Relaxed structures: Pn-3m SiC2N4(111) on P63/mmc Sc2O2S(0001)

1 cell of SiC2N4(111) on 7 of Sc2O2S(0001), with [01-1] along [5-4-10]; the film is strained by −0.6% and −0.6% in the plane and −0.6% along its normal. The learned potential PET-MAD placed the film on the substrate, for up to three pairs of terminations. DFT then relaxed up to 6 Å on each side of the interface, with the rest of the substrate held and the rest of the film rigid, and the same atoms of each slab alone.

The strained slab of Pn-3m SiC2N4(111) alone (20 C, 40 N and 10 Si atoms), relaxed in r2SCAN+rVV10:
70
Lattice="-1.7637 9.1644 0 -7.0548 -6.1096 0 0 0 30.24" pbc="T T F"
N -6.357 0.575 7.007
C -6.724 -0.559 7.101
N -7.266 -1.653 7.151
N -4.007 -1.303 7.338
Si -7.195 -3.228 7.534
N -3.926 1.885 7.621
C -2.747 1.982 7.636
N -1.523 2.033 7.628
N -5.793 -4.014 7.712
C -3.211 -2.082 7.739
C -6.937 4.105 7.845
N -6.29 3.121 7.962
Si -5.531 1.605 8.077
N -4.119 6.216 8.166
N -5.67 1.003 9.615
Si -3.946 6.17 9.818
N -3.022 4.834 10.358
N -3.208 7.562 10.485
N -3.707 -3.122 10.58
C -4.81 -3.519 10.825
C -1.293 -0.457 10.812
C -5.688 1.058 10.822
C -2.17 4.127 10.828
N -5.875 -3.938 11.205
N -1.125 0.67 11.202
N -1.276 3.414 11.209
Si -0.405 2.084 11.76
N -5.697 1.066 12.026
N -7.448 -4.033 13.432
Si -5.693 1.069 13.697
N -4.816 -0.251 14.249
N -4.982 2.485 14.248
N -7.272 0.977 14.26
C -7.452 -4.033 14.633
C -3.934 -0.964 14.639
C -4.821 3.616 14.624
C -1.282 6.664 14.637
N -3.04 -1.678 15.02
N -4.652 4.744 15.013
N -2.348 6.245 15.016
Si -3.932 6.157 15.571
N -0.406 2.084 15.837
N -3.921 6.15 17.244
Si -0.402 2.087 17.508
N -6.579 -5.343 18.06
N -6.746 -2.607 18.059
N -1.981 1.995 18.071
C -6.584 -1.475 18.435
C -3.046 1.573 18.448
C -3.925 6.15 18.444
C -7.461 3.109 18.45
N -6.424 -0.333 18.763
N -4.119 1.164 18.796
N -6.56 2.407 18.808
Si -5.708 1.061 19.423
N -3.933 6.17 19.652
N -5.707 0.948 21.058
Si -3.856 6.028 21.283
N -5.791 -4.642 21.807
Si -7.359 -4.184 21.778
N -0.686 3.522 21.845
C -1.691 4.239 21.792
C -6.425 5.014 21.836
N -2.602 4.994 21.776
C -1.61 -0.422 21.876
N -1.501 0.808 21.862
N -5.312 5.416 21.9
N -3.586 7.579 21.947
C -5.84 1.521 22.176
N -5.968 2.003 23.253
